Relaxed structures from a DFT study of O at the coincidence interface of Cu(001) with TiN(001)

They can include metastable forms and reference structures, such as a clean host or a free molecule. Learned potentials proposed many of the starting structures, and made any amorphous part.

A periodic cell (Cu104N36OTi36), relaxed in r2SCAN with the first 31 atoms held:
177
Lattice="-7.5849 5.0566 0 -5.0566 -7.5849 0 3.7924 -2.5283 23.6599" pbc="T T T"
Ti -2.956 -7.203 19.231
Ti -5.434 -5.484 19.231
N -3.381 -5.057 19.236
Ti -1.305 -4.626 19.229
Ti -8.009 -3.838 19.235
Ti -3.754 -2.96 19.229
N -1.678 -2.529 19.236
Ti 0.374 -2.102 19.231
N 2.525 -1.682 19.234
Ti -2.104 -0.383 19.231
N -0.001 -0.001 19.191
Ti -4.635 1.309 19.235
N -2.529 1.681 19.234
N -0.866 -6.723 19.313
N 0.861 -4.191 19.315
N -5.921 -3.395 19.315
Ti -6.322 -1.265 19.269
N -4.193 -0.863 19.313
Cu -1.182 -6.408 21.412
Cu 1.172 -3.877 21.412
Cu -6.232 -3.709 21.412
Cu -3.877 -1.178 21.412
Cu -6.346 -6.317 21.674
Cu -3.788 -6.297 21.678
Cu -1.272 -1.289 21.678
Cu 1.286 -1.269 21.674
Cu -1.25 -8.886 21.751
Cu -3.756 -3.778 21.751
Cu -1.303 -3.808 21.751
Cu -3.809 1.3 21.751
Cu -6.322 -1.265 21.855
Cu -5.072 -6.299 1.548
Cu -10.12 -3.772 1.541
Cu -7.595 -3.764 1.541
Cu -7.586 -1.25 1.548
Cu -5.062 -1.225 1.547
Cu -5.054 1.288 1.541
Cu -2.529 1.297 1.54
Cu -7.577 3.824 1.547
Cu -5.055 -3.777 1.559
Cu -2.533 -3.766 1.551
Cu -10.107 -1.233 1.559
Cu -2.543 -1.244 1.56
Cu -7.593 1.304 1.558
Cu -8.851 -5.017 3.337
Cu -6.331 -5.016 3.334
Cu -3.8 -5.023 3.343
Cu -11.378 -2.484 3.336
Cu -8.856 -2.498 3.338
Cu -6.324 -2.489 3.336
Cu -3.804 -2.488 3.339
Cu -1.269 -2.481 3.342
Cu -8.847 0.039 3.331
Cu -6.326 0.039 3.335
Cu -3.793 0.049 3.339
Cu -1.275 0.038 3.336
Cu -6.32 2.566 3.334
Cu -5.067 -6.271 5.122
Cu -10.12 -3.744 5.121
Cu -7.587 -3.739 5.129
Cu -5.068 -3.741 5.121
Cu -2.53 -3.741 5.108
Cu -10.111 -1.209 5.121
Cu -7.593 -1.215 5.117
Cu -5.065 -1.207 5.117
Cu -2.539 -1.211 5.128
Cu -0.002 -1.208 5.114
Cu -7.587 1.315 5.115
Cu -5.065 1.321 5.124
Cu -2.532 1.325 5.131
Cu -3.786 -7.52 6.899
Cu -8.868 -4.97 6.92
Cu -6.309 -4.978 6.921
Cu -3.794 -4.995 6.905
Cu -8.85 -2.462 6.917
Cu -3.806 -2.48 6.892
Cu -1.262 -2.471 6.908
Cu -6.329 -2.444 6.918
Cu -8.846 0.075 6.906
Cu -6.339 0.065 6.917
Cu -3.819 0.07 6.901
Cu -1.263 0.052 6.906
Cu -6.346 2.594 6.91
Cu -2.567 -1.202 8.641
Cu -2.536 1.347 8.62
Cu -5.04 -6.269 8.685
Cu -2.492 -6.242 8.685
Cu -10.172 -3.706 8.717
Cu -7.583 -3.704 8.704
Cu -5.046 -3.677 8.72
Cu -2.538 -3.732 8.682
Cu -5.054 -1.208 8.706
Cu 0.013 -1.188 8.717
Cu -7.599 -1.138 8.724
Cu -5.095 1.356 8.681
Cu -7.607 1.351 8.754
Cu -3.736 -5.027 10.338
Cu -1.412 -2.42 10.339
Cu -8.816 -2.405 10.41
Cu -3.821 -0.064 10.4
Cu -1.167 0.022 10.433
Cu -6.293 0.144 10.429
Cu -4.042 2.695 10.445
Cu -6.18 -4.84 10.479
Cu -6.342 -2.348 10.5
Cu -3.69 -7.473 10.596
Cu -1.237 -4.88 10.823
Cu -3.852 -2.622 10.838
Cu -6.591 2.674 10.781
O -2.576 1.464 11.068
N -1.258 -4.678 12.921
N -3.797 -2.953 12.925
N 0.445 -2.141 12.932
Ti -2.543 1.669 12.944
N -2.964 -7.197 12.963
N -5.485 -5.505 13.018
Ti -3.367 -5.122 12.962
Ti -10.085 -4.21 13.014
N -7.998 -3.829 13.03
Ti -5.895 -3.414 13.019
Ti -1.702 -2.52 12.964
Ti -8.368 -1.721 12.989
N -6.316 -1.291 13.004
Ti -4.262 -0.844 13.031
N -2.097 -0.456 13.046
Ti -0.016 -0.027 13.012
Ti -6.733 0.827 12.996
N -4.63 1.237 13.06
N -3.367 -5.076 15.008
N -1.687 -2.551 15.011
N -8.423 -1.706 15.042
N 0.004 -0.023 15.027
N -6.745 0.826 15.046
N -5.058 3.358 15.039
Ti -2.939 -7.172 15.068
Ti -5.475 -5.498 15.088
Ti -1.266 -4.659 15.061
Ti -7.998 -3.813 15.099
N -5.892 -3.389 15.056
Ti -3.781 -2.975 15.06
Ti 0.415 -2.136 15.061
Ti -6.326 -1.277 15.1
N -4.22 -0.864 15.06
Ti -2.115 -0.436 15.093
Ti -4.636 1.252 15.1
N -2.528 1.668 15.065
Ti -3.365 -5.067 17.148
Ti -1.687 -2.539 17.149
Ti -0.002 -0.011 17.15
N -2.947 -7.173 17.191
Ti -0.838 -6.747 17.175
N -5.473 -5.484 17.2
N -1.264 -4.644 17.187
Ti 0.836 -4.225 17.178
N -8.004 -3.798 17.214
Ti -5.9 -3.376 17.174
N -3.794 -2.958 17.192
N 0.417 -2.117 17.187
Ti 2.524 -1.692 17.151
N -6.321 -1.272 17.235
Ti -4.219 -0.854 17.177
N -2.11 -0.43 17.202
N -4.64 1.255 17.216
Ti -2.524 1.676 17.172
Cu -5.06 -7.572 23.42
Cu -0.003 -7.597 23.433
Cu -2.516 -7.549 23.392
Cu -2.51 -5.075 23.437
Cu -7.553 -5.021 23.431
Cu -5.084 -5.031 23.394
Cu -0.027 -5.047 23.429
Cu -5.032 -2.513 23.431
Cu -2.553 -2.484 23.434
Cu 0.02 -2.53 23.395
Cu 2.494 -2.537 23.433
Cu -5.064 0.039 23.431
Cu -2.544 -0.011 23.395

A periodic cell (Cu104N36OTi36), relaxed in r2SCAN with the first 31 atoms held:
177
Lattice="-7.5849 5.0566 0 -5.0566 -7.5849 0 3.7924 -2.5283 23.6599" pbc="T T T"
Ti -2.956 -7.203 19.231
Ti -5.434 -5.484 19.231
N -3.381 -5.057 19.236
Ti -1.305 -4.626 19.229
Ti -8.009 -3.838 19.235
Ti -3.754 -2.96 19.229
N -1.678 -2.529 19.236
Ti 0.374 -2.102 19.231
N 2.525 -1.682 19.234
Ti -2.104 -0.383 19.231
N -0.001 -0.001 19.191
Ti -4.635 1.309 19.235
N -2.529 1.681 19.234
N -0.866 -6.723 19.313
N 0.861 -4.191 19.315
N -5.921 -3.395 19.315
Ti -6.322 -1.265 19.269
N -4.193 -0.863 19.313
Cu -1.182 -6.408 21.412
Cu 1.172 -3.877 21.412
Cu -6.232 -3.709 21.412
Cu -3.877 -1.178 21.412
Cu -6.346 -6.317 21.674
Cu -3.788 -6.297 21.678
Cu -1.272 -1.289 21.678
Cu 1.286 -1.269 21.674
Cu -1.25 -8.886 21.751
Cu -3.756 -3.778 21.751
Cu -1.303 -3.808 21.751
Cu -3.809 1.3 21.751
Cu -6.322 -1.265 21.855
Cu -2.536 1.284 1.548
Cu -5.076 -6.312 1.559
Cu -10.126 -3.784 1.554
Cu -7.601 -3.774 1.554
Cu -5.06 -3.789 1.572
Cu -2.539 -3.782 1.567
Cu -7.595 -1.261 1.567
Cu -2.55 -1.259 1.57
Cu -10.113 -1.243 1.576
Cu -5.07 -1.239 1.562
Cu -7.604 1.286 1.574
Cu -5.064 1.275 1.552
Cu -7.586 3.809 1.56
Cu -8.864 -5.036 3.347
Cu -6.34 -5.037 3.346
Cu -1.286 0.018 3.348
Cu -6.331 2.547 3.348
Cu -3.809 -5.042 3.369
Cu -11.389 -2.504 3.355
Cu -8.869 -2.517 3.363
Cu -6.332 -2.508 3.356
Cu -3.81 -2.508 3.358
Cu -1.282 -2.503 3.364
Cu -8.862 0.019 3.371
Cu -6.336 0.022 3.358
Cu -3.803 0.03 3.352
Cu -5.098 -6.298 5.141
Cu -10.136 -3.787 5.146
Cu -7.598 -3.782 5.143
Cu -5.087 -3.77 5.145
Cu -7.598 -1.246 5.145
Cu -5.064 -1.231 5.138
Cu -0.02 -1.236 5.133
Cu -7.592 1.303 5.146
Cu -5.069 1.301 5.15
Cu -2.55 1.306 5.149
Cu -2.55 -3.756 5.15
Cu -10.141 -1.246 5.165
Cu -2.547 -1.221 5.156
Cu -3.851 -7.614 6.922
Cu -3.875 -5.039 6.926
Cu -8.86 -2.549 6.898
Cu -6.322 -2.509 6.941
Cu -3.817 -2.49 6.926
Cu -1.253 -2.456 6.944
Cu -6.332 0.035 6.918
Cu -8.863 0.058 6.906
Cu -3.804 0.078 6.942
Cu -8.868 -5.019 7
Cu -6.374 -5.027 6.991
Cu -1.297 0.079 6.956
Cu -6.331 2.571 6.979
Cu -2.563 -6.395 8.499
Cu -2.565 -3.731 8.613
Cu -7.619 -3.674 8.716
Cu -5.04 -1.275 8.694
Cu -7.6 -1.158 8.66
Cu -2.578 -1.088 8.667
Cu -5.092 1.258 8.678
Cu -5.144 -6.318 8.783
Cu -5.073 -3.816 8.825
Cu -0.006 -1.214 8.786
Cu -7.61 1.322 8.787
Cu -10.069 -3.949 9.115
Cu -2.622 1.48 9.099
Cu -3.414 -5.173 10.278
Cu -1.531 -2.438 10.287
Cu -6.401 -2.487 10.438
Cu -8.958 -2.053 10.398
Cu -6.328 0.035 10.411
Cu -3.843 -7.514 10.54
Cu -1.352 -0.042 10.626
Cu -3.893 -2.931 10.895
Cu 0.798 -2.417 10.898
Cu -5.726 -5.215 10.954
Cu -1.103 -4.703 10.971
Cu -8.015 -4.173 11.05
O -4.516 -0.897 10.952
Cu -4.476 1.558 10.997
Ti -4.243 -0.865 12.747
N -2.098 -0.431 12.912
Ti -5.033 -7.597 12.984
N -2.948 -7.18 12.98
N -5.478 -5.473 12.977
Ti -3.358 -5.117 12.958
N -1.243 -4.653 12.971
Ti -10.118 -4.146 12.995
N -8.007 -3.81 13.011
Ti -5.901 -3.36 13.049
N -3.793 -2.949 12.975
Ti -1.68 -2.507 12.965
N 0.45 -2.137 12.954
Ti -8.381 -1.699 12.988
N -6.321 -1.289 13.046
Ti -6.724 0.809 13.037
N -4.609 1.223 12.991
Ti -2.502 1.607 13.019
N -3.364 -5.062 15.012
N -1.679 -2.537 15.014
N -8.418 -1.693 15.05
N 0.001 -0.013 15.013
N -2.519 1.671 15.037
N -5.053 3.358 15.023
Ti -2.938 -7.167 15.085
Ti -5.461 -5.489 15.065
Ti -1.27 -4.647 15.061
Ti -8.012 -3.805 15.072
N -5.893 -3.383 15.067
Ti -3.78 -2.933 15.072
Ti 0.429 -2.115 15.059
Ti -6.291 -1.269 15.121
N -4.208 -0.854 15.053
Ti -2.13 -0.447 15.078
N -6.737 0.834 15.061
Ti -4.618 1.235 15.072
Ti -1.689 -2.525 17.144
Ti 0.001 -0.006 17.15
Ti -2.524 1.674 17.148
N -2.946 -7.169 17.195
Ti -0.838 -6.747 17.187
N -5.472 -5.481 17.186
Ti -3.363 -5.069 17.152
N -1.26 -4.638 17.189
Ti 0.845 -4.222 17.172
N -8.002 -3.796 17.2
Ti -5.896 -3.371 17.173
N -3.791 -2.953 17.191
N 0.419 -2.113 17.183
Ti 2.526 -1.684 17.15
N -6.317 -1.267 17.239
Ti -4.216 -0.848 17.204
N -2.109 -0.425 17.187
N -4.635 1.257 17.197
Cu -5.064 -7.577 23.427
Cu -2.519 -7.555 23.399
Cu -0.004 -7.603 23.439
Cu -2.515 -5.079 23.444
Cu -0.031 -5.054 23.436
Cu -7.558 -5.029 23.44
Cu -5.086 -5.036 23.402
Cu -5.036 -2.52 23.436
Cu -2.557 -2.492 23.441
Cu 0.016 -2.536 23.401
Cu 2.49 -2.545 23.439
Cu -5.067 0.031 23.438
Cu -2.55 -0.019 23.401

A periodic cell (Cu105N36OTi36), relaxed in r2SCAN with the first 31 atoms held:
178
Lattice="-7.5849 5.0566 0 -5.0566 -7.5849 0 3.7924 -2.5283 23.6599" pbc="T T T"
Ti -2.956 -7.203 19.231
Ti -5.434 -5.484 19.231
N -3.381 -5.057 19.236
Ti -1.305 -4.626 19.229
Ti -8.009 -3.838 19.235
Ti -3.754 -2.96 19.229
N -1.678 -2.529 19.236
Ti 0.374 -2.102 19.231
N 2.525 -1.682 19.234
Ti -2.104 -0.383 19.231
N -0.001 -0.001 19.191
Ti -4.635 1.309 19.235
N -2.529 1.681 19.234
N -0.866 -6.723 19.313
N 0.861 -4.191 19.315
N -5.921 -3.395 19.315
Ti -6.322 -1.265 19.269
N -4.193 -0.863 19.313
Cu -1.182 -6.408 21.412
Cu 1.172 -3.877 21.412
Cu -6.232 -3.709 21.412
Cu -3.877 -1.178 21.412
Cu -6.346 -6.317 21.674
Cu -3.788 -6.297 21.678
Cu -1.272 -1.289 21.678
Cu 1.286 -1.269 21.674
Cu -1.25 -8.886 21.751
Cu -3.756 -3.778 21.751
Cu -1.303 -3.808 21.751
Cu -3.809 1.3 21.751
Cu -6.322 -1.265 21.855
Cu -5.056 -6.325 1.53
Cu -10.106 -3.796 1.521
Cu -7.579 -3.788 1.522
Cu -5.037 -3.802 1.546
Cu -2.518 -3.791 1.54
Cu -10.09 -1.256 1.546
Cu -7.572 -1.276 1.536
Cu -5.047 -1.252 1.537
Cu -2.529 -1.27 1.547
Cu -7.581 1.276 1.546
Cu -5.039 1.26 1.522
Cu -2.515 1.27 1.522
Cu -7.563 3.799 1.529
Cu -8.832 -5.055 3.302
Cu -6.311 -5.058 3.303
Cu -3.774 -5.062 3.322
Cu -11.355 -2.523 3.31
Cu -8.838 -2.538 3.318
Cu -6.305 -2.529 3.312
Cu -3.777 -2.523 3.327
Cu -1.247 -2.517 3.322
Cu -8.825 -0.001 3.323
Cu -6.302 0.004 3.313
Cu -3.768 0.012 3.321
Cu -1.253 -0.002 3.312
Cu -6.297 2.531 3.3
Cu -5.047 -6.321 5.082
Cu -10.095 -3.815 5.096
Cu -7.567 -3.811 5.091
Cu -5.053 -3.802 5.078
Cu -2.499 -3.787 5.084
Cu -10.095 -1.277 5.104
Cu -7.56 -1.27 5.086
Cu -5.035 -1.252 5.085
Cu 0.039 -1.262 5.081
Cu -2.495 -1.246 5.117
Cu -7.539 1.281 5.083
Cu -5.033 1.289 5.09
Cu -2.505 1.287 5.101
Cu -3.806 -5.069 6.841
Cu -8.816 -2.575 6.842
Cu -3.784 -2.55 6.827
Cu -8.8 0.026 6.833
Cu -3.789 0.048 6.844
Cu -3.774 -7.65 6.868
Cu -6.308 -5.04 6.928
Cu -6.289 -2.546 6.857
Cu -1.162 -2.507 6.861
Cu -6.294 0.029 6.856
Cu -1.199 0.057 6.88
Cu -8.848 -5.041 6.954
Cu -6.266 2.526 6.967
Cu -2.498 -6.407 8.447
Cu -2.502 -1.198 8.442
Cu -2.483 -3.774 8.508
Cu -5.032 -1.352 8.601
Cu -7.534 -1.189 8.552
Cu -4.99 -6.31 8.704
Cu -7.575 -3.726 8.663
Cu 0.088 -1.244 8.736
Cu -5.045 1.166 8.691
Cu -2.533 1.316 8.72
Cu -4.993 -3.837 8.758
Cu -7.581 1.323 8.825
Cu -10.013 -3.972 9.12
Cu -3.302 -5.134 10.243
Cu -1.713 -2.374 10.273
Cu -6.338 -2.535 10.376
Cu -8.851 -1.906 10.358
Cu -3.729 -0.477 10.358
Cu -6.307 -0.106 10.41
Cu -1.159 -0.026 10.417
Cu -3.711 -7.478 10.581
Cu -5.591 -5.073 10.907
Cu -1.055 -4.579 11.005
Cu -8.151 -4.043 11.028
Cu -3.981 -2.911 10.979
Cu 0.58 -2.271 10.975
O -2.467 1.497 11.01
Cu -4.797 1.675 11.037
Ti -2.522 1.609 12.916
N -2.977 -7.172 12.969
N -5.496 -5.479 12.994
Ti -3.376 -5.103 12.955
N -1.267 -4.638 12.992
Ti -10.142 -4.137 13.035
N -8.022 -3.801 13.019
Ti -5.924 -3.333 13.042
N -3.814 -2.941 12.984
Ti -1.712 -2.486 12.964
N 0.419 -2.109 12.992
Ti -8.389 -1.675 12.98
N -6.329 -1.264 13.02
Ti -4.271 -0.847 13.018
N -2.115 -0.431 13.041
Ti -0.019 -0.007 13.018
Ti -6.739 0.815 13.024
N -4.634 1.264 13.022
N -3.379 -5.06 15.014
N -1.698 -2.53 15.023
N -8.434 -1.686 15.047
N -0.007 -0.002 15.035
N -5.069 3.375 15.048
Ti -2.945 -7.146 15.085
Ti -5.492 -5.474 15.087
Ti -1.279 -4.636 15.072
Ti -8.014 -3.811 15.091
N -5.907 -3.372 15.068
Ti -3.79 -2.961 15.072
Ti 0.404 -2.118 15.075
Ti -6.336 -1.261 15.121
N -4.228 -0.848 15.063
Ti -2.131 -0.42 15.107
N -6.75 0.842 15.06
Ti -4.632 1.274 15.092
N -2.534 1.68 15.05
N -2.952 -7.164 17.195
Ti -0.843 -6.739 17.186
N -5.479 -5.476 17.195
Ti -3.371 -5.065 17.156
N -1.268 -4.635 17.193
Ti 0.838 -4.222 17.182
N -8.008 -3.791 17.206
Ti -5.905 -3.367 17.178
N -3.799 -2.951 17.196
Ti -1.695 -2.525 17.162
N 0.413 -2.11 17.192
Ti 2.521 -1.681 17.153
N -6.326 -1.266 17.241
Ti -4.224 -0.846 17.184
N -2.114 -0.422 17.205
Ti -0.004 -0.001 17.153
N -4.643 1.264 17.207
Ti -2.527 1.677 17.169
Cu -5.052 -7.585 23.41
Cu -2.507 -7.56 23.386
Cu 0.008 -7.611 23.425
Cu -2.5 -5.088 23.427
Cu -0.021 -5.059 23.423
Cu -7.545 -5.032 23.422
Cu -5.076 -5.042 23.388
Cu 2.498 -2.551 23.424
Cu -5.026 -2.524 23.424
Cu -2.546 -2.498 23.429
Cu 0.028 -2.544 23.386
Cu -5.056 0.025 23.424
Cu -2.54 -0.025 23.386

A periodic cell (Cu104N36OTi36), relaxed in r2SCAN with the first 31 atoms held:
177
Lattice="-7.5849 5.0566 0 -5.0566 -7.5849 0 3.7924 -2.5283 23.6599" pbc="T T T"
Ti -2.956 -7.203 19.231
Ti -5.434 -5.484 19.231
N -3.381 -5.057 19.236
Ti -1.305 -4.626 19.229
Ti -8.009 -3.838 19.235
Ti -3.754 -2.96 19.229
N -1.678 -2.529 19.236
Ti 0.374 -2.102 19.231
N 2.525 -1.682 19.234
Ti -2.104 -0.383 19.231
N -0.001 -0.001 19.191
Ti -4.635 1.309 19.235
N -2.529 1.681 19.234
N -0.866 -6.723 19.313
N 0.861 -4.191 19.315
N -5.921 -3.395 19.315
Ti -6.322 -1.265 19.269
N -4.193 -0.863 19.313
Cu -1.182 -6.408 21.412
Cu 1.172 -3.877 21.412
Cu -6.232 -3.709 21.412
Cu -3.877 -1.178 21.412
Cu -6.346 -6.317 21.674
Cu -3.788 -6.297 21.678
Cu -1.272 -1.289 21.678
Cu 1.286 -1.269 21.674
Cu -1.25 -8.886 21.751
Cu -3.756 -3.778 21.751
Cu -1.303 -3.808 21.751
Cu -3.809 1.3 21.751
Cu -6.322 -1.265 21.855
Cu -7.575 -3.803 1.548
Cu -5.038 1.245 1.55
Cu -2.514 1.255 1.546
Cu -5.054 -6.341 1.555
Cu -10.103 -3.813 1.55
Cu -5.039 -3.818 1.568
Cu -2.515 -3.81 1.564
Cu -10.089 -1.274 1.573
Cu -7.569 -1.292 1.563
Cu -5.045 -1.268 1.562
Cu -2.527 -1.288 1.568
Cu -7.575 1.256 1.572
Cu -7.561 3.782 1.556
Cu -6.309 -5.081 3.343
Cu -1.253 -0.023 3.346
Cu -6.29 2.505 3.344
Cu -3.767 2.504 3.341
Cu -3.777 -5.086 3.36
Cu -8.834 -2.561 3.356
Cu -6.3 -2.554 3.356
Cu -3.778 -2.55 3.354
Cu -11.357 -2.545 3.352
Cu -1.242 -2.543 3.354
Cu -8.822 -0.025 3.36
Cu -6.295 -0.024 3.359
Cu -3.764 -0.014 3.354
Cu -5.061 -6.348 5.139
Cu -10.081 -3.842 5.138
Cu -7.561 -3.847 5.147
Cu -5.047 -3.832 5.138
Cu -2.504 -3.816 5.128
Cu -10.097 -1.297 5.15
Cu -7.558 -1.306 5.137
Cu -5.013 -1.292 5.144
Cu 0.032 -1.287 5.126
Cu -7.536 1.248 5.13
Cu -5.005 1.246 5.145
Cu -2.498 -1.284 5.152
Cu -2.503 1.248 5.163
Cu -3.783 -7.65 6.892
Cu -3.826 -5.099 6.921
Cu -8.821 -2.614 6.909
Cu -6.283 -2.588 6.914
Cu -3.75 -2.596 6.918
Cu -1.18 -2.541 6.915
Cu -8.817 -0.005 6.88
Cu -6.267 -0.023 6.891
Cu -6.325 -5.1 7.018
Cu -3.735 -0.009 6.96
Cu -1.241 -0.005 6.957
Cu -6.238 2.504 6.958
Cu -3.749 2.49 7.034
Cu -2.528 -6.43 8.51
Cu -2.451 -1.317 8.63
Cu -7.548 -1.204 8.611
Cu -2.447 -3.822 8.652
Cu -7.548 -3.725 8.739
Cu -5.017 -1.398 8.654
Cu 0.134 -1.287 8.704
Cu -5.035 1.159 8.711
Cu -7.542 1.283 8.732
Cu -5.098 -6.409 8.79
Cu -5.001 -3.894 8.833
Cu -9.988 -4.006 9.158
Cu -2.555 1.426 9.188
Cu -3.454 -5.217 10.288
Cu -6.294 -2.496 10.435
Cu -8.875 -1.991 10.394
Cu -3.8 -0.372 10.365
Cu -6.339 -0.03 10.426
Cu -1.241 -0.285 10.533
Cu -3.766 -7.582 10.569
Cu -5.777 -5.339 10.944
Cu -1.149 -4.591 10.879
Cu -3.861 -2.842 10.856
Cu 0.601 -2.413 10.879
O -1.666 -2.411 10.983
Cu -4.675 1.71 11.046
Cu -8.018 -4.128 11.068
Ti -1.707 -2.467 12.811
Ti -5.065 -7.567 13.014
N -2.975 -7.16 12.963
N -5.501 -5.468 12.958
Ti -3.366 -5.08 12.97
N -1.266 -4.624 12.957
Ti -10.143 -4.119 13.003
N -8.028 -3.783 13.02
Ti -5.908 -3.351 13.005
N -3.808 -2.937 12.955
N 0.414 -2.104 12.983
Ti -8.38 -1.668 12.982
N -6.33 -1.255 12.998
Ti -4.281 -0.844 13
N -2.116 -0.408 12.99
Ti -6.747 0.831 13.033
N -4.646 1.274 13
Ti -2.547 1.613 13
N -5.066 -7.576 15.029
N -3.378 -5.05 15.018
N -10.127 -4.202 15.03
N -5.904 -3.367 15.044
N -1.695 -2.521 15.03
N -8.432 -1.675 15.04
N -2.537 1.685 15.028
Ti -2.94 -7.143 15.078
Ti -5.489 -5.464 15.059
Ti -1.283 -4.605 15.074
Ti -8.016 -3.794 15.069
Ti -3.778 -2.948 15.074
Ti 0.393 -2.107 15.08
Ti -6.332 -1.265 15.107
N -4.229 -0.84 15.052
Ti -2.127 -0.44 15.092
N -6.753 0.849 15.062
Ti -4.644 1.281 15.071
Ti -5.059 -7.58 17.147
Ti -3.371 -5.061 17.144
Ti -2.536 -9.262 17.156
N -2.952 -7.162 17.192
Ti -0.843 -6.739 17.182
N -5.479 -5.473 17.185
N -1.267 -4.631 17.192
Ti 0.84 -4.217 17.171
N -8.007 -3.788 17.197
Ti -5.905 -3.365 17.177
N -3.798 -2.947 17.192
Ti -1.696 -2.518 17.167
N 0.412 -2.106 17.19
N -6.327 -1.263 17.234
Ti -4.226 -0.843 17.174
N -2.114 -0.42 17.196
N -4.643 1.267 17.199
Ti -2.531 1.682 17.156
Cu -2.509 -7.568 23.398
Cu 0.011 -7.62 23.437
Cu -5.074 -5.05 23.402
Cu -2.5 -5.094 23.439
Cu -0.021 -5.068 23.436
Cu -7.546 -5.043 23.437
Cu 0.029 -2.551 23.398
Cu 2.5 -2.559 23.436
Cu -5.025 -2.532 23.437
Cu -2.543 -2.509 23.444
Cu -5.052 0.014 23.438
Cu -2.539 -0.033 23.399
Cu 0.004 -0.007 23.425
